Relaxed structures: F-43m GaSb(110) on Immm Rb2PtS2(011)

5 cells of GaSb(110) on 6 of Rb2PtS2(011), with [1-11] along [100]; the film is strained by +3.2% and −2.2% in the plane and +0.1% along its normal. The learned potential PET-MAD placed the film on the substrate, for up to three pairs of terminations. DFT then relaxed up to 6 Å on each side of the interface, with the rest of the substrate held and the rest of the film rigid, and the same atoms of each slab alone.

The interface (55 Ga, 24 Pt, 48 Rb, 48 S and 55 Sb atoms), relaxed in r2SCAN+rVV10:
230
Lattice="-10.9245 0 0 -3.6415 -12.191 0 0 0 60.48" pbc="T T F"
Rb -10.927 -10.524 7.082
Rb -7.286 -10.524 7.082
Rb -3.644 -10.524 7.082
Rb -9.107 -4.429 7.082
Rb -5.465 -4.429 7.082
Rb -1.823 -4.429 7.082
S -12.75 -7.806 7.587
S -9.109 -7.806 7.587
S -5.467 -7.806 7.587
S -10.93 -1.711 7.587
S -7.288 -1.711 7.587
S -3.647 -1.711 7.587
Pt -10.931 -6.911 8.819
Pt -7.289 -6.911 8.819
Pt -3.648 -6.911 8.819
Pt -9.11 -0.816 8.819
Pt -5.468 -0.816 8.819
Pt -1.827 -0.816 8.819
S -10.931 -12.067 10.027
S -7.289 -12.067 10.027
S -3.647 -12.067 10.027
S -9.11 -5.971 10.027
S -5.468 -5.971 10.027
S -1.827 -5.971 10.027
Rb -12.749 -9.305 10.645
Rb -9.107 -9.305 10.645
Rb -5.466 -9.305 10.645
Rb -10.928 -3.21 10.645
Rb -7.287 -3.21 10.645
Rb -3.645 -3.21 10.645
Rb -10.925 -6.228 12.847
Rb -7.283 -6.228 12.847
Rb -3.642 -6.228 12.847
Rb -9.104 -0.133 12.847
Rb -5.462 -0.133 12.847
Rb -1.821 -0.133 12.847
S -10.925 -9.562 13.419
S -7.283 -9.562 13.419
S -3.642 -9.562 13.419
S -9.104 -3.466 13.419
S -5.462 -3.466 13.419
S -1.821 -3.466 13.419
Pt -12.745 -8.652 14.645
Pt -9.104 -8.652 14.645
Pt -5.462 -8.652 14.645
Pt -10.925 -2.557 14.645
Pt -7.283 -2.557 14.645
Pt -3.642 -2.557 14.645
S -10.925 -7.743 15.871
S -7.283 -7.743 15.871
S -3.642 -7.743 15.871
S -9.104 -1.647 15.871
S -5.462 -1.647 15.871
S -1.821 -1.647 15.871
Rb -10.925 -11.077 16.443
Rb -7.283 -11.077 16.443
Rb -3.642 -11.077 16.443
Rb -9.104 -4.981 16.443
Rb -5.462 -4.981 16.443
Rb -1.821 -4.981 16.443
Rb -12.745 -7.997 18.68
Rb -9.104 -7.997 18.68
Rb -5.462 -7.997 18.68
Rb -10.925 -1.902 18.68
Rb -7.283 -1.902 18.68
Rb -3.642 -1.902 18.68
S -12.745 -11.331 19.252
S -9.104 -11.331 19.252
S -5.462 -11.331 19.252
S -10.925 -5.236 19.252
S -7.283 -5.236 19.252
S -3.642 -5.236 19.252
Pt -10.925 -10.422 20.478
Pt -7.283 -10.422 20.478
Pt -3.642 -10.422 20.478
Pt -9.104 -4.326 20.478
Pt -5.462 -4.326 20.478
Pt -1.821 -4.326 20.478
S -12.745 -9.512 21.705
S -9.104 -9.512 21.705
S -5.462 -9.512 21.705
S -10.925 -3.417 21.705
S -7.283 -3.417 21.705
S -3.642 -3.417 21.705
Rb -10.925 -6.751 22.276
Rb -7.283 -6.751 22.276
Rb -3.642 -6.751 22.276
Rb -9.104 -0.655 22.276
Rb -5.462 -0.655 22.276
Rb -1.821 -0.655 22.276
Rb -10.925 -9.762 24.514
Rb -7.283 -9.774 24.482
Rb -3.632 -9.794 24.505
Rb -9.108 -3.671 24.491
Rb -5.453 -3.652 24.489
Rb -1.818 -3.686 24.533
S -5.459 -6.965 25.043
S -12.752 -7.059 25.122
S -9.098 -7.013 25.077
S -10.914 -0.956 25.132
S -7.283 -0.894 25.076
S -3.631 -0.91 25.086
Pt -9.096 -12.17 26.297
Pt -10.927 -6.114 26.309
Pt -7.282 -6.061 26.282
Pt -3.636 -6.089 26.307
Pt -9.099 -0.006 26.333
Pt -1.812 -0.006 26.32
S -10.91 -11.272 27.534
S -7.274 -11.274 27.527
S -9.112 -5.173 27.499
S -5.458 -5.146 27.506
S -3.637 -11.311 27.565
S -1.817 -5.237 27.562
Rb -5.405 -8.556 27.886
Rb -7.316 -2.48 27.987
Rb -9.028 -8.558 28.069
Rb -3.689 -2.407 28.135
Rb -12.712 -8.589 28.256
Rb -10.964 -2.488 28.265
Sb -13.308 -11.42 31.125
Sb -9.658 -6.53 31.221
Sb -6.077 -9.009 31.35
Sb -2.367 -4.122 31.256
Sb -5.988 -1.64 31.29
Ga -4.913 -11.284 31.945
Ga -12.19 -6.38 31.99
Ga -4.918 -3.948 31.975
Ga -8.546 -1.445 31.997
Ga -8.61 -8.792 32.08
Ga -12.49 -10.503 33.544
Ga -5.157 -7.985 33.625
Ga -8.805 -5.548 33.579
Ga -1.535 -3.133 33.598
Ga -5.133 -0.666 33.623
Sb -9.798 -10.425 33.718
Sb -2.466 -7.995 33.666
Sb -6.111 -5.528 33.686
Sb -9.757 -3.07 33.663
Sb -2.447 -0.657 33.689
Sb -13.382 -11.609 35.803
Ga -5.143 -11.621 35.848
Ga -8.796 -9.18 35.847
Sb -6.101 -9.166 35.812
Ga -12.429 -6.763 35.829
Sb -9.736 -6.718 35.794
Ga -5.144 -4.31 35.844
Sb -2.45 -4.301 35.807
Ga -8.79 -1.876 35.838
Sb -6.095 -1.853 35.804
Ga -12.439 -10.421 37.984
Sb -9.747 -10.403 37.983
Ga -5.156 -7.982 37.984
Sb -2.464 -7.965 37.983
Ga -8.798 -5.544 37.984
Sb -6.106 -5.527 37.983
Sb -9.747 -3.089 37.983
Ga -1.515 -3.106 37.984
Ga -5.156 -0.668 37.984
Sb -2.464 -0.65 37.983
Sb -13.389 -11.622 40.145
Ga -5.156 -11.64 40.146
Ga -8.798 -9.201 40.146
Sb -6.106 -9.184 40.145
Ga -12.439 -6.763 40.146
Sb -9.747 -6.746 40.145
Ga -5.156 -4.325 40.146
Sb -2.464 -4.308 40.145
Ga -8.798 -1.887 40.146
Sb -6.106 -1.869 40.145
Ga -12.439 -10.421 42.309
Sb -9.747 -10.403 42.308
Ga -5.156 -7.982 42.309
Sb -2.464 -7.965 42.308
Ga -8.798 -5.544 42.309
Sb -6.106 -5.527 42.308
Sb -9.747 -3.089 42.308
Ga -1.515 -3.106 42.309
Ga -5.156 -0.668 42.309
Sb -2.464 -0.65 42.308
Sb -13.389 -11.622 44.47
Ga -5.156 -11.64 44.471
Ga -8.798 -9.201 44.471
Sb -6.106 -9.184 44.47
Ga -12.439 -6.763 44.471
Sb -9.747 -6.746 44.47
Ga -5.156 -4.325 44.471
Sb -2.464 -4.308 44.47
Ga -8.798 -1.887 44.471
Sb -6.106 -1.869 44.47
Ga -12.439 -10.421 46.633
Sb -9.747 -10.403 46.632
Ga -5.156 -7.982 46.633
Sb -2.464 -7.965 46.632
Ga -8.798 -5.544 46.633
Sb -6.106 -5.527 46.632
Sb -9.747 -3.089 46.632
Ga -1.515 -3.106 46.633
Ga -5.156 -0.668 46.633
Sb -2.464 -0.65 46.632
Sb -13.374 -11.608 48.812
Ga -5.144 -11.632 48.78
Ga -8.786 -9.194 48.78
Sb -6.091 -9.17 48.812
Ga -12.427 -6.756 48.78
Sb -9.733 -6.732 48.812
Ga -5.144 -4.318 48.78
Sb -2.45 -4.294 48.812
Ga -8.786 -1.879 48.78
Sb -6.091 -1.856 48.812
Sb -9.754 -10.42 50.924
Sb -2.471 -7.982 50.924
Sb -6.112 -5.544 50.924
Sb -9.754 -3.106 50.924
Sb -2.471 -0.668 50.924
Ga -12.452 -10.448 51.046
Ga -5.169 -8.01 51.046
Ga -8.811 -5.572 51.046
Ga -1.528 -3.134 51.046
Ga -5.169 -0.695 51.046
Ga -4.901 -11.264 52.615
Ga -8.543 -8.826 52.615
Ga -12.184 -6.388 52.615
Ga -4.901 -3.95 52.615
Ga -8.543 -1.511 52.615
Sb -13.289 -11.439 53.379
Sb -6.006 -9.001 53.379
Sb -9.648 -6.563 53.379
Sb -2.365 -4.125 53.379
Sb -6.006 -1.686 53.379

The strained slab of F-43m GaSb(110) alone (55 Ga and 55 Sb atoms), relaxed in r2SCAN+rVV10:
110
Lattice="-10.9245 0 0 -3.6415 -12.191 0 0 0 35.84" pbc="T T F"
Sb -13.296 -11.419 6.857
Sb -6.014 -8.981 6.857
Sb -9.653 -6.542 6.856
Sb -2.372 -4.106 6.857
Sb -6.013 -1.667 6.857
Ga -4.913 -11.244 7.615
Ga -8.555 -8.806 7.614
Ga -12.195 -6.369 7.615
Ga -4.913 -3.93 7.614
Ga -8.555 -1.491 7.614
Ga -12.456 -10.436 9.197
Ga -5.173 -7.998 9.198
Ga -8.815 -5.56 9.197
Ga -1.532 -3.122 9.197
Ga -5.174 -0.684 9.197
Sb -9.761 -10.407 9.302
Sb -2.479 -7.968 9.303
Sb -6.12 -5.531 9.303
Sb -9.761 -3.092 9.302
Sb -2.479 -0.654 9.303
Sb -13.378 -11.599 11.416
Sb -6.095 -9.162 11.417
Sb -9.736 -6.723 11.416
Sb -2.454 -4.285 11.416
Sb -6.095 -1.847 11.416
Ga -5.148 -11.621 11.455
Ga -8.789 -9.183 11.455
Ga -12.431 -6.745 11.455
Ga -5.148 -4.307 11.455
Ga -8.789 -1.868 11.455
Ga -12.444 -10.41 13.597
Sb -9.752 -10.393 13.596
Ga -5.161 -7.972 13.597
Sb -2.469 -7.954 13.596
Ga -8.802 -5.534 13.597
Sb -6.11 -5.516 13.596
Sb -9.752 -3.078 13.596
Ga -1.519 -3.095 13.597
Ga -5.161 -0.657 13.597
Sb -2.469 -0.64 13.596
Sb -13.393 -11.612 15.759
Ga -5.161 -11.629 15.76
Ga -8.802 -9.191 15.76
Sb -6.11 -9.174 15.759
Ga -12.444 -6.753 15.76
Sb -9.752 -6.735 15.759
Ga -5.161 -4.314 15.76
Sb -2.469 -4.297 15.759
Ga -8.802 -1.876 15.76
Sb -6.11 -1.859 15.759
Ga -12.444 -10.41 17.922
Sb -9.752 -10.393 17.921
Ga -5.161 -7.972 17.922
Sb -2.469 -7.954 17.921
Ga -8.802 -5.534 17.922
Sb -6.11 -5.516 17.921
Sb -9.752 -3.078 17.921
Ga -1.519 -3.095 17.922
Ga -5.161 -0.657 17.922
Sb -2.469 -0.64 17.921
Sb -13.393 -11.612 20.083
Ga -5.161 -11.629 20.084
Ga -8.802 -9.191 20.084
Sb -6.11 -9.174 20.083
Ga -12.444 -6.753 20.084
Sb -9.752 -6.735 20.083
Ga -5.161 -4.314 20.084
Sb -2.469 -4.297 20.083
Ga -8.802 -1.876 20.084
Sb -6.11 -1.859 20.083
Ga -12.444 -10.41 22.247
Sb -9.752 -10.393 22.246
Ga -5.161 -7.972 22.247
Sb -2.469 -7.954 22.246
Ga -8.802 -5.534 22.247
Sb -6.11 -5.516 22.246
Sb -9.752 -3.078 22.246
Ga -1.519 -3.095 22.247
Ga -5.161 -0.657 22.247
Sb -2.469 -0.64 22.246
Sb -13.379 -11.598 24.425
Ga -5.148 -11.622 24.393
Ga -8.79 -9.183 24.393
Sb -6.096 -9.16 24.425
Ga -12.431 -6.745 24.393
Sb -9.737 -6.721 24.425
Ga -5.148 -4.307 24.393
Sb -2.454 -4.283 24.425
Ga -8.79 -1.869 24.393
Sb -6.096 -1.845 24.425
Sb -9.758 -10.41 26.537
Sb -2.475 -7.972 26.537
Sb -6.117 -5.533 26.537
Sb -9.758 -3.095 26.537
Sb -2.475 -0.657 26.537
Ga -12.457 -10.438 26.66
Ga -5.174 -7.999 26.66
Ga -8.815 -5.561 26.66
Ga -1.532 -3.123 26.66
Ga -5.174 -0.685 26.66
Ga -4.906 -11.254 28.228
Ga -8.547 -8.815 28.228
Ga -12.189 -6.377 28.228
Ga -4.906 -3.939 28.228
Ga -8.547 -1.501 28.228
Sb -13.293 -11.429 28.993
Sb -6.01 -8.99 28.993
Sb -9.652 -6.552 28.993
Sb -2.369 -4.114 28.993
Sb -6.01 -1.676 28.993
